Relaxed structures: P63/mmc Pm(0001) on Pnma NiGe(001)

12 cells of Pm(0001) on 8 of NiGe(001), with [1-210] along [2-10]; the film is strained by +4.3% and +0.3% in the plane and −2.4% along its normal. The learned potential PET-MAD placed the film on the substrate, for up to three pairs of terminations. DFT then relaxed up to 6 Å on each side of the interface, with the rest of the substrate held and the rest of the film rigid, and the same atoms of each slab alone.

The interface (Ge64Ni64Pm48), relaxed in r2SCAN+rVV10:
176
Lattice="3.4257 10.6304 0 -13.7029 0 0 0 0 34.56" pbc="T T F"
Ge -12.842 1.619 6.718
Ge -9.416 1.619 6.718
Ge -5.99 1.619 6.718
Ge -2.564 1.619 6.718
Ge -9.416 6.934 6.718
Ge -5.99 6.934 6.718
Ge -2.564 6.934 6.718
Ge 0.861 6.934 6.718
Ni -11.131 0.124 7.268
Ni -7.705 0.124 7.268
Ni -4.279 0.124 7.268
Ni -0.854 0.124 7.268
Ni -11.131 5.44 7.268
Ni -7.705 5.44 7.268
Ni -4.279 5.44 7.268
Ni -0.854 5.44 7.268
Ni -11.131 2.711 7.848
Ni -7.705 2.711 7.848
Ni -4.279 2.711 7.848
Ni -0.854 2.711 7.848
Ni -7.705 8.026 7.848
Ni -4.279 8.026 7.848
Ni -0.854 8.026 7.848
Ni 2.572 8.026 7.848
Ge -9.418 4.287 8.37
Ge -5.992 4.287 8.37
Ge -2.566 4.287 8.37
Ge 0.86 4.287 8.37
Ge -9.418 9.603 8.37
Ge -5.992 9.603 8.37
Ge -2.566 9.603 8.37
Ge 0.86 9.603 8.37
Ge -11.13 1.052 9.476
Ge -7.705 1.052 9.476
Ge -4.279 1.052 9.476
Ge -0.853 1.052 9.476
Ge -11.13 6.367 9.476
Ge -7.705 6.367 9.476
Ge -4.279 6.367 9.476
Ge -0.853 6.367 9.476
Ni -12.845 2.647 10.047
Ni -9.419 2.647 10.047
Ni -5.994 2.647 10.047
Ni -2.568 2.647 10.047
Ni -9.419 7.962 10.047
Ni -5.994 7.962 10.047
Ni -2.568 7.962 10.047
Ni 0.858 7.962 10.047
Ni -9.418 5.281 10.695
Ni -5.992 5.281 10.695
Ni -2.566 5.281 10.695
Ni 0.859 5.281 10.695
Ni -9.418 10.596 10.695
Ni -5.992 10.596 10.695
Ni -2.566 10.596 10.695
Ni 0.859 10.596 10.695
Ge -11.133 3.677 11.329
Ge -7.707 3.677 11.329
Ge -4.281 3.677 11.329
Ge -0.856 3.677 11.329
Ge -7.707 8.993 11.329
Ge -4.281 8.993 11.329
Ge -0.856 8.993 11.329
Ge 2.57 8.993 11.329
Ge -9.429 1.633 12.33
Ge -5.985 1.629 12.313
Ge -2.544 1.628 12.316
Ge -9.409 6.969 12.321
Ge -6.019 6.962 12.298
Ge -2.58 6.953 12.306
Ge 0.895 6.95 12.318
Ge -12.869 1.601 12.354
Ni -7.731 0.032 12.944
Ni -4.225 0.009 12.911
Ni -4.304 5.367 12.912
Ni -0.839 5.365 12.916
Ni -11.15 0.007 12.98
Ni -11.079 5.341 12.976
Ni -7.726 5.364 12.953
Ni 2.549 10.598 13.026
Ni -4.285 2.739 13.535
Ni -0.873 2.646 13.604
Ni -11.134 2.679 13.569
Ni -7.68 2.685 13.572
Ni -7.692 8.031 13.589
Ni -4.326 8.001 13.573
Ni -0.843 7.956 13.565
Ni -11.108 7.977 13.652
Ge -2.569 9.534 14.049
Ge -2.558 4.327 14.13
Ge 0.853 4.288 14.15
Ge -6.017 4.357 14.216
Ge -9.377 4.265 14.255
Ge 0.849 9.492 14.31
Ge -9.42 9.559 14.316
Ge -6 9.632 14.3
Ge -4.233 1.086 15.098
Ge -4.304 6.307 15.194
Ge -7.591 1.022 15.254
Ge -11.09 1.107 15.29
Ge -11.09 6.264 15.301
Ge -0.834 6.42 15.306
Ge -7.69 6.535 15.343
Ge -1.008 1.021 15.398
Ni -12.852 2.599 15.708
Ni -5.912 2.652 15.735
Ni -2.674 2.681 15.738
Ni -2.709 7.909 15.75
Ni -9.228 2.639 15.903
Ni -5.864 8.012 16.025
Ni 0.967 7.839 16.096
Ni -9.598 7.963 16.143
Ni -2.289 10.449 16.209
Ni 0.78 5.139 16.42
Ni -2.513 5.21 16.387
Ni -12.858 0.007 16.456
Ni -9.396 0.095 16.484
Ni -9.241 5.221 16.509
Ni -5.969 5.343 16.502
Ni 0.431 10.412 16.523
Ge -0.883 3.511 17.046
Ge -11.044 3.761 16.966
Ge -4.294 3.761 17.145
Ge -7.726 9.202 17.145
Ge -4.159 9.33 17.117
Ge -7.446 3.698 17.221
Ge -1.126 8.716 17.266
Ge 2.406 9.43 17.309
Pm -6.387 1.052 18.436
Pm -4.04 6.754 18.359
Pm -11.179 6.416 18.455
Pm -7.656 6.575 18.538
Pm -2.668 1.718 18.595
Pm -12.573 1.945 18.554
Pm -0.868 5.952 18.684
Pm -9.322 3.118 19.244
Pm -5.939 9.921 19.355
Pm 0.501 9.045 19.534
Pm -9.506 9.375 19.528
Pm -5.536 3.924 19.712
Pm -2.489 9.085 21.568
Pm -0.871 3.072 21.682
Pm -9.74 7.249 21.94
Pm -6.033 7.921 21.882
Pm -11.742 0.485 22.027
Pm -8.081 1.257 21.981
Pm -4.446 1.764 21.968
Pm -11.035 3.93 22.019
Pm -3.345 5.621 22
Pm 0.366 6.597 22.016
Pm -7.353 4.714 22.116
Pm 1.723 10.334 22.117
Pm -6.179 0.697 24.872
Pm -2.467 1.582 24.872
Pm -12.459 2.468 24.872
Pm -8.748 3.354 24.872
Pm -5.037 4.24 24.872
Pm -1.326 5.126 24.872
Pm -11.317 6.012 24.872
Pm -7.606 6.898 24.872
Pm -3.895 7.784 24.872
Pm -0.184 8.669 24.872
Pm -10.175 9.555 24.872
Pm -6.464 10.441 24.872
Pm -4.074 0.055 27.645
Pm -0.362 0.941 27.645
Pm -10.354 1.827 27.645
Pm -6.643 2.713 27.645
Pm -2.932 3.599 27.645
Pm 0.78 4.485 27.645
Pm -9.212 5.37 27.645
Pm -5.501 6.256 27.645
Pm -1.79 7.142 27.645
Pm 1.921 8.028 27.645
Pm -8.07 8.914 27.645
Pm -4.359 9.8 27.645

The strained slab of P63/mmc Pm(0001) alone (Pm48), relaxed in r2SCAN+rVV10:
48
Lattice="3.4257 10.6304 0 -13.7029 0 0 0 0 22.4" pbc="T T F"
Pm -6.038 0.341 7.048
Pm -2.385 1.216 7.02
Pm -8.655 2.992 7.029
Pm -4.894 3.875 7.045
Pm -1.236 4.777 7.021
Pm -11.184 5.65 7.049
Pm -7.516 6.546 7.023
Pm -0.088 8.309 7.027
Pm -10.041 9.193 7.05
Pm -6.377 10.081 7.018
Pm -12.301 2.105 7.056
Pm -3.754 7.419 7.062
Pm -8.12 0.867 9.789
Pm -4.394 1.767 9.833
Pm -0.697 2.639 9.785
Pm -10.677 3.538 9.839
Pm -6.975 4.411 9.787
Pm -3.253 5.308 9.836
Pm 0.447 6.182 9.789
Pm -9.533 7.08 9.835
Pm -5.837 7.956 9.792
Pm -2.113 8.852 9.837
Pm 1.586 9.729 9.794
Pm -8.391 10.624 9.833
Pm -6.098 0.653 12.784
Pm -2.387 1.539 12.784
Pm -12.379 2.425 12.784
Pm -8.667 3.311 12.784
Pm -4.956 4.196 12.784
Pm -1.245 5.082 12.784
Pm -11.237 5.968 12.784
Pm -7.525 6.854 12.784
Pm -3.814 7.74 12.784
Pm -0.103 8.626 12.784
Pm -10.095 9.512 12.784
Pm -6.384 10.398 12.784
Pm -3.993 0.012 15.558
Pm -0.282 0.898 15.558
Pm -10.273 1.783 15.558
Pm -6.562 2.669 15.558
Pm -2.851 3.555 15.558
Pm 0.86 4.441 15.558
Pm -9.132 5.327 15.558
Pm -5.42 6.213 15.558
Pm -1.709 7.099 15.558
Pm 2.002 7.985 15.558
Pm -7.99 8.87 15.558
Pm -4.278 9.756 15.558
